Relaxed crystal structures

MnAl2 (C2/c), no spin, relaxed in r2SCAN:
{"group": "C2/c", "cell": {"a": 4.657, "b": 7.824, "c": 4.797, "beta": 116.83}, "sites": [["Mn", "4e", 0, 0.1154, 0.25], ["Al", "4e", 0, 0.4405, 0.25], ["Al", "4e", 0, 0.7856, 0.25]]}

Mn2Al5 (P63/mmc), relaxed in r2SCAN:
{"group": "P6_3/mmc", "cell": {"a": 7.627, "c": 8.136}, "sites": [["Mn", "6h", 0.1177, 0.2354, 0.25], ["Mn", "2d", "1/3", "2/3", 0.75], ["Al", "2a", 0, 0, 0], ["Al", "6h", 0.4651, 0.9302, 0.25], ["Al", "12k", 0.1983, 0.3966, 0.9525]]}

Mn4Al9 (Fmm2), relaxed in r2SCAN:
{"group": "Fmm2", "cell": {"a": 12.748, "b": 13.14, "c": 9.092}, "sites": [["Mn", "8c", 0, 0.0981, 0], ["Mn", "8c", 0, 0.1726, 0.2707], ["Mn", "8d", 0.1061, 0, 0.2051], ["Mn", "8d", 0.1773, 0, 0.921], ["Al", "4a", 0, 0, 0.4496], ["Al", "4a", 0, 0, 0.7547], ["Al", "8c", 0, 0.2062, 0.5463], ["Al", "8d", 0.1942, 0, 0.6376], ["Al", "16e", 0.1227, 0.1725, 0.797], ["Al", "16e", 0.1737, 0.1332, 0.4003], ["Al", "16e", 0.1743, 0.1719, 0.1005]]}

Mn4Al9 (P63/mmc), relaxed in r2SCAN:
{"group": "P6_3/mmc", "cell": {"a": 7.5, "c": 7.851}, "sites": [["Mn", "6h", 0.1164, 0.2328, 0.25], ["Mn", "2a", 0, 0, 0], ["Al", "6h", 0.4571, 0.9142, 0.25], ["Al", "12k", 0.2014, 0.4028, 0.9387]]}

Mn7Al19 (P-3m1), relaxed in r2SCAN:
{"group": "P-3m1", "cell": {"a": 7.489, "c": 7.912}, "sites": [["Mn", "1a", 0, 0, 0], ["Mn", "6i", 0.1171, 0.8829, 0.25], ["Al", "1b", 0, 0, 0.5], ["Al", "6i", 0.4571, 0.5429, 0.2502], ["Al", "6i", 0.2005, 0.7995, 0.9374], ["Al", "6i", 0.2036, 0.7964, 0.5621]]}

MnAl2 (P4/mmm), relaxed in r2SCAN:
{"group": "P4/mmm", "cell": {"a": 4.3, "c": 2.666}, "sites": [["Mn", "1a", 0, 0, 0], ["Al", "2e", 0, 0.5, 0.5]]}

MnAl2 (P4/mmm), no spin, relaxed in r2SCAN:
{"group": "P4/mmm", "cell": {"a": 4.242, "c": 2.578}, "sites": [["Mn", "1a", 0, 0, 0], ["Al", "2e", 0, 0.5, 0.5]]}

Mn2Al5 (P4/mbm), relaxed in r2SCAN:
{"group": "P4/mbm", "cell": {"a": 8.821, "c": 2.695}, "sites": [["Mn", "4h", 0.1786, 0.6786, 0.5], ["Al", "2d", 0, 0.5, 0], ["Al", "8i", 0.0647, 0.2076, 0]]}
